Relaxed point defects in RhCo5Ta2 (P4/mmm)

Each is one defect in a periodic cell, named by the atoms that it adds and removes. Nearby atoms may have rearranged, and its site needn't be the most stable one. Unless it was free, the lattice is the bulk crystal's, which may come from another functional.

One interstitial H atom (Co40HRh8Ta16, net moment 28.8 μB), relaxed in r2SCAN with the lattice free:
65
Lattice="-5.2224 -5.2224 -7.2805 -5.2224 5.2224 -7.2805 5.2224 5.2224 -7.2805" pbc="T T T"
Ta -2.613 5.222 -18.195
Co -6.565 1.342 -16.404
Co -3.885 1.34 -16.388
Co -1.34 1.34 -16.388
Co -3.885 3.884 -16.388
Co -1.34 3.884 -16.388
Co -1.343 6.565 -16.371
Ta -2.613 0.034 -14.567
Ta -5.223 2.612 -14.58
Co -2.613 2.612 -14.57
Ta -2.613 5.19 -14.567
Co -6.549 1.325 -12.747
Co -3.891 1.346 -12.747
Co -1.334 1.346 -12.747
Co -3.891 3.877 -12.747
Co -1.334 3.877 -12.747
Co -1.343 6.565 -12.747
Rh -5.224 0.001 -10.925
Ta -2.613 0.034 -10.927
Rh -0.001 0.001 -10.925
Ta -5.223 2.612 -10.915
Co -2.613 2.612 -10.924
Ta -0.002 2.612 -10.915
Co 2.61 2.612 -10.899
Ta -2.613 5.19 -10.927
Rh -0.001 5.222 -10.925
Ta 2.61 5.224 -10.915
Ta 0.032 7.834 -10.927
Co -3.882 -3.88 -9.124
Co -3.882 -1.341 -9.124
Co -1.343 -1.341 -9.124
Co -3.885 1.34 -9.107
Co -1.34 1.34 -9.107
Co 1.34 1.342 -9.09
Co -3.885 3.884 -9.107
Co -1.34 3.884 -9.107
Co 1.34 3.881 -9.09
Co 3.88 3.881 -9.09
Ta -5.224 -2.611 -7.299
Co -2.613 -2.611 -7.315
Rh -5.223 0 -7.289
Ta -2.613 0.001 -7.299
Rh -0.002 0 -7.289
Ta -5.19 2.612 -7.287
Co -2.613 2.612 -7.29
Ta -0.035 2.612 -7.287
Co 2.61 2.612 -7.276
Ta -2.613 5.222 -7.299
Rh -0.002 5.224 -7.289
Co -3.899 -3.897 -5.467
H -2.613 -2.611 -5.467
Co -3.899 -1.324 -5.467
Co -1.326 -1.324 -5.467
Co -3.878 1.333 -5.467
Co -1.347 1.333 -5.467
Co 1.341 1.343 -5.467
Co -3.878 3.89 -5.467
Co -1.347 3.89 -5.467
Co 1.341 3.881 -5.467
Co 3.879 3.881 -5.467
Co 2.61 2.612 -3.657
Rh -0.002 0 -3.645
Co -2.613 2.612 -3.644
Ta -0.035 2.612 -3.647
Rh -0.001 0.001 -0.008
